Relaxed structures: AgF

Biaxial strain was applied to AgF in the (0001) plane. Positive strain is tensile. The atoms and the rest of the lattice relaxed, so that the only stress is the imposed one.

AgF (P63/mmc), relaxed in LDA (VASP) (doubtful: it relaxed to a cell whose proportions differ from the given one's by over 8%):
{"group": "P6_3/mmc", "cell": {"a": 2.949, "c": 6.769}, "sites": [["Ag", "2c", "1/3", "2/3", 0.25], ["F", "2a", 0, 0, 0]]}

AgF (P63/mmc), relaxed in MS-B86bl (VASP):
{"group": "P6_3/mmc", "cell": {"a": 3.214, "c": 6.707}, "sites": [["Ag", "2c", "1/3", "2/3", 0.25], ["F", "2a", 0, 0, 0]]}

AgF (P63/mmc), relaxed in LAK (VASP):
{"group": "P6_3/mmc", "cell": {"a": 3.297, "c": 6.43}, "sites": [["Ag", "2c", "1/3", "2/3", 0.25], ["F", "2a", 0, 0, 0]]}

AgF (P63/mmc), -2.4% biaxial strain in the (0001) plane, relaxed in r2SCAN (our DFT code):
{"group": "P6_3/mmc", "cell": {"a": 3.079, "c": 6.738}, "sites": [["Ag", "2c", "1/3", "2/3", 0.25], ["F", "2a", 0, 0, 0]]}

AgF (P63/mmc), -2.4% biaxial strain in the (0001) plane, relaxed in PBEsol (our DFT code):
{"group": "P6_3/mmc", "cell": {"a": 2.973, "c": 6.928}, "sites": [["Ag", "2c", "1/3", "2/3", 0.25], ["F", "2a", 0, 0, 0]]}

AgF (P63/mmc), -2.4% biaxial strain in the (0001) plane, relaxed in LDA (VASP) (doubtful: it relaxed to a cell whose proportions differ from the given one's by over 8%):
{"group": "P6_3/mmc", "cell": {"a": 2.878, "c": 6.913}, "sites": [["Ag", "2c", "1/3", "2/3", 0.25], ["F", "2a", 0, 0, 0]]}

AgF (P63/mmc), -2.4% biaxial strain in the (0001) plane, relaxed in MS-B86bl (VASP):
{"group": "P6_3/mmc", "cell": {"a": 3.137, "c": 6.858}, "sites": [["Ag", "2c", "1/3", "2/3", 0.25], ["F", "2a", 0, 0, 0]]}

AgF (P63/mmc), -2.4% biaxial strain in the (0001) plane, relaxed in LAK (VASP):
{"group": "P6_3/mmc", "cell": {"a": 3.218, "c": 6.607}, "sites": [["Ag", "2c", "1/3", "2/3", 0.25], ["F", "2a", 0, 0, 0]]}

AgF (P63/mmc), -2.4% biaxial strain in the (0001) plane, relaxed in HSE06 (our DFT code) (doubtful: it relaxed to a cell whose proportions differ from the given one's by over 8%):
{"group": "P6_3/mmc", "cell": {"a": 3.261, "c": 6.458}, "sites": [["Ag", "2c", "1/3", "2/3", 0.25], ["F", "2a", 0, 0, 0]]}

AgF (P63/mmc), -1.2% biaxial strain in the (0001) plane, relaxed in r2SCAN (our DFT code):
{"group": "P6_3/mmc", "cell": {"a": 3.117, "c": 6.659}, "sites": [["Ag", "2c", "1/3", "2/3", 0.25], ["F", "2a", 0, 0, 0]]}

AgF (P63/mmc), -1.2% biaxial strain in the (0001) plane, relaxed in PBEsol (our DFT code):
{"group": "P6_3/mmc", "cell": {"a": 3.009, "c": 6.856}, "sites": [["Ag", "2c", "1/3", "2/3", 0.25], ["F", "2a", 0, 0, 0]]}

AgF (P63/mmc), -1.2% biaxial strain in the (0001) plane, relaxed in LDA (VASP) (doubtful: it relaxed to a cell whose proportions differ from the given one's by over 8%):
{"group": "P6_3/mmc", "cell": {"a": 2.914, "c": 6.842}, "sites": [["Ag", "2c", "1/3", "2/3", 0.25], ["F", "2a", 0, 0, 0]]}

AgF (P63/mmc), -1.2% biaxial strain in the (0001) plane, relaxed in MS-B86bl (VASP):
{"group": "P6_3/mmc", "cell": {"a": 3.175, "c": 6.783}, "sites": [["Ag", "2c", "1/3", "2/3", 0.25], ["F", "2a", 0, 0, 0]]}

AgF (P63/mmc), -1.2% biaxial strain in the (0001) plane, relaxed in LAK (VASP):
{"group": "P6_3/mmc", "cell": {"a": 3.258, "c": 6.512}, "sites": [["Ag", "2c", "1/3", "2/3", 0.25], ["F", "2a", 0, 0, 0]]}

AgF (P63/mmc), -1.2% biaxial strain in the (0001) plane, relaxed in HSE06 (our DFT code) (doubtful: it relaxed to a cell whose proportions differ from the given one's by over 8%):
{"group": "P6_3/mmc", "cell": {"a": 3.301, "c": 6.376}, "sites": [["Ag", "2c", "1/3", "2/3", 0.25], ["F", "2a", 0, 0, 0]]}

AgF (P63/mmc), +1.2% biaxial strain in the (0001) plane, relaxed in r2SCAN (our DFT code):
{"group": "P6_3/mmc", "cell": {"a": 3.192, "c": 6.492}, "sites": [["Ag", "2c", "1/3", "2/3", 0.25], ["F", "2a", 0, 0, 0]]}

AgF (P63/mmc), +1.2% biaxial strain in the (0001) plane, relaxed in PBEsol (our DFT code):
{"group": "P6_3/mmc", "cell": {"a": 3.082, "c": 6.704}, "sites": [["Ag", "2c", "1/3", "2/3", 0.25], ["F", "2a", 0, 0, 0]]}

AgF (P63/mmc), +1.2% biaxial strain in the (0001) plane, relaxed in LDA (VASP) (doubtful: it relaxed to a cell whose proportions differ from the given one's by over 8%):
{"group": "P6_3/mmc", "cell": {"a": 2.984, "c": 6.692}, "sites": [["Ag", "2c", "1/3", "2/3", 0.25], ["F", "2a", 0, 0, 0]]}

AgF (P63/mmc), +1.2% biaxial strain in the (0001) plane, relaxed in MS-B86bl (VASP):
{"group": "P6_3/mmc", "cell": {"a": 3.252, "c": 6.629}, "sites": [["Ag", "2c", "1/3", "2/3", 0.25], ["F", "2a", 0, 0, 0]]}

AgF (P63/mmc), +1.2% biaxial strain in the (0001) plane, relaxed in LAK (VASP):
{"group": "P6_3/mmc", "cell": {"a": 3.337, "c": 6.343}, "sites": [["Ag", "2c", "1/3", "2/3", 0.25], ["F", "2a", 0, 0, 0]]}

AgF (P63/mmc), +1.2% biaxial strain in the (0001) plane, relaxed in HSE06 (our DFT code) (doubtful: it relaxed to a cell whose proportions differ from the given one's by over 8%):
{"group": "P6_3/mmc", "cell": {"a": 3.381, "c": 6.214}, "sites": [["Ag", "2c", "1/3", "2/3", 0.25], ["F", "2a", 0, 0, 0]]}

AgF (P63/mmc), +2.4% biaxial strain in the (0001) plane, relaxed in r2SCAN (our DFT code):
{"group": "P6_3/mmc", "cell": {"a": 3.23, "c": 6.404}, "sites": [["Ag", "2c", "1/3", "2/3", 0.25], ["F", "2a", 0, 0, 0]]}

AgF (P63/mmc), +2.4% biaxial strain in the (0001) plane, relaxed in PBEsol (our DFT code):
{"group": "P6_3/mmc", "cell": {"a": 3.119, "c": 6.623}, "sites": [["Ag", "2c", "1/3", "2/3", 0.25], ["F", "2a", 0, 0, 0]]}

AgF (P63/mmc), +2.4% biaxial strain in the (0001) plane, relaxed in LDA (VASP) (doubtful: it relaxed to a cell whose proportions differ from the given one's by over 8%):
{"group": "P6_3/mmc", "cell": {"a": 3.02, "c": 6.612}, "sites": [["Ag", "2c", "1/3", "2/3", 0.25], ["F", "2a", 0, 0, 0]]}

AgF (P63/mmc), +2.4% biaxial strain in the (0001) plane, relaxed in MS-B86bl (VASP):
{"group": "P6_3/mmc", "cell": {"a": 3.291, "c": 6.545}, "sites": [["Ag", "2c", "1/3", "2/3", 0.25], ["F", "2a", 0, 0, 0]]}

AgF (P63/mmc), +2.4% biaxial strain in the (0001) plane, relaxed in LAK (VASP):
{"group": "P6_3/mmc", "cell": {"a": 3.376, "c": 6.248}, "sites": [["Ag", "2c", "1/3", "2/3", 0.25], ["F", "2a", 0, 0, 0]]}

AgF (P63/mmc), +2.4% biaxial strain in the (0001) plane, relaxed in HSE06 (our DFT code) (doubtful: it relaxed to a cell whose proportions differ from the given one's by over 8%):
{"group": "P6_3/mmc", "cell": {"a": 3.421, "c": 6.132}, "sites": [["Ag", "2c", "1/3", "2/3", 0.25], ["F", "2a", 0, 0, 0]]}

AgF (P63/mmc), +2.4% biaxial strain in the (0001) plane, other dimensions held, relaxed in r2SCAN (our DFT code):
{"group": "P6_3/mmc", "cell": {"a": 3.23, "c": 6.577}, "sites": [["Ag", "2c", "1/3", "2/3", 0.25], ["F", "2a", 0, 0, 0]]}

AgF (P63/mmc), +2.4% biaxial strain in the (0001) plane, other dimensions held, relaxed in PBEsol (our DFT code):
{"group": "P6_3/mmc", "cell": {"a": 3.119, "c": 6.782}, "sites": [["Ag", "2c", "1/3", "2/3", 0.25], ["F", "2a", 0, 0, 0]]}

AgF (P63/mmc), +2.4% biaxial strain in the (0001) plane, other dimensions held, relaxed in LDA (VASP) (doubtful: it relaxed to a cell whose proportions differ from the given one's by over 8%):
{"group": "P6_3/mmc", "cell": {"a": 3.02, "c": 6.769}, "sites": [["Ag", "2c", "1/3", "2/3", 0.25], ["F", "2a", 0, 0, 0]]}

AgF (P63/mmc), +2.4% biaxial strain in the (0001) plane, other dimensions held, relaxed in MS-B86bl (VASP):
{"group": "P6_3/mmc", "cell": {"a": 3.291, "c": 6.707}, "sites": [["Ag", "2c", "1/3", "2/3", 0.25], ["F", "2a", 0, 0, 0]]}

AgF (P63/mmc), +2.4% biaxial strain in the (0001) plane, other dimensions held, relaxed in LAK (VASP):
{"group": "P6_3/mmc", "cell": {"a": 3.376, "c": 6.43}, "sites": [["Ag", "2c", "1/3", "2/3", 0.25], ["F", "2a", 0, 0, 0]]}

AgF (P63/mmc), +2.4% biaxial strain in the (0001) plane, other dimensions held, relaxed in HSE06 (our DFT code) (doubtful: it relaxed to a cell whose proportions differ from the given one's by over 8%):
{"group": "P6_3/mmc", "cell": {"a": 3.421, "c": 6.296}, "sites": [["Ag", "2c", "1/3", "2/3", 0.25], ["F", "2a", 0, 0, 0]]}
